Relaxed crystal structures

Cd6RhO8 (Fm-3m), relaxed in r2SCAN:
{"group": "Fm-3m", "cell": {"a": 9.31}, "sites": [["Cd", "24d", 0, 0.25, 0.25], ["Rh", "4a", 0, 0, 0], ["O", "8c", 0.25, 0.25, 0.25], ["O", "24e", 0.2165, 0, 0]]}

Cd6PtO8 (Fm-3m), relaxed in r2SCAN:
{"group": "Fm-3m", "cell": {"a": 9.335}, "sites": [["Cd", "24d", 0, 0.25, 0.25], ["Pt", "4a", 0, 0, 0], ["O", "8c", 0.25, 0.25, 0.25], ["O", "24e", 0.2178, 0, 0]]}

Cd6GeO8 (Fm-3m), relaxed in r2SCAN:
{"group": "Fm-3m", "cell": {"a": 9.262}, "sites": [["Cd", "24d", 0, 0.25, 0.25], ["Ge", "4a", 0, 0, 0], ["O", "8c", 0.25, 0.25, 0.25], ["O", "24e", 0.2092, 0, 0]]}
